Relaxed point defects in HfSnPt (F-43m)

Each is one defect in a periodic cell, named by the atoms that it adds and removes. Nearby atoms may have rearranged, and its site needn't be the most stable one. Unless it was free, the lattice is the bulk crystal's, which may come from another functional.

One Hf vacancy (Hf19Pt20Sn20), relaxed in r2SCAN:
59
Lattice="-3.1722 6.3443 9.5165 6.3443 12.6886 12.6886 6.3443 0 -19.0329" pbc="T T T"
Pt 4.763 1.579 -14.278
Sn 6.365 3.153 -12.72
Pt 4.816 4.705 -11.163
Hf 3.172 0 -9.516
Sn 3.172 3.277 -9.516
Sn 6.25 6.346 -9.521
Pt 4.819 7.983 -7.872
Hf 3.179 3.172 -6.351
Sn 3.176 6.343 -6.438
Hf 9.532 9.517 -6.353
Hf 6.34 6.336 -6.349
Sn 6.376 9.536 -6.323
Pt 4.754 4.763 -4.76
Pt 7.933 7.93 -4.75
Sn 3.173 3.171 -3.175
Hf 3.165 6.336 -3.187
Hf 6.344 9.516 -3.172
Hf 9.521 12.697 -3.176
Pt 1.581 4.758 -1.583
Pt 4.756 7.93 -1.594
Pt 7.922 11.103 -1.583
Sn 0 3.067 0
Sn 3.172 6.345 -0.006
Hf 3.157 9.517 0.009
Sn 6.313 9.536 -0.021
Hf 6.33 12.697 0.007
Sn 9.511 12.688 0.001
Hf 9.51 15.861 0.007
Pt 1.583 7.931 1.581
Pt 4.755 11.109 1.581
Pt 7.934 14.275 1.591
Hf -0.009 3.172 3.157
Sn 0.006 6.344 3.172
Hf 3.187 6.353 3.165
Sn 3.175 9.518 3.173
Hf 6.351 9.516 3.179
Sn 6.345 12.689 3.178
Pt 1.594 4.758 4.756
Pt 4.76 7.925 4.754
Pt 7.872 17.394 4.819
Sn 3.172 6.349 6.344
Hf -0.005 6.352 6.348
Hf 3.172 9.516 6.344
Sn 3.172 12.684 6.344
Hf 6.351 12.68 6.359
Sn 6.323 15.841 6.376
Pt 1.584 7.925 7.935
Pt 4.762 11.108 7.932
Pt 7.926 14.268 7.934
Hf -0.007 9.516 9.51
Sn 3.169 9.518 9.515
Hf 3.176 12.681 9.521
Hf 6.353 15.861 9.532
Sn 6.34 12.687 9.61
Pt 4.698 14.328 11.045
Pt 1.589 11.109 11.107
Sn 3.266 12.69 12.693
Pt 4.763 17.447 14.272
Sn 3.171 15.859 15.864
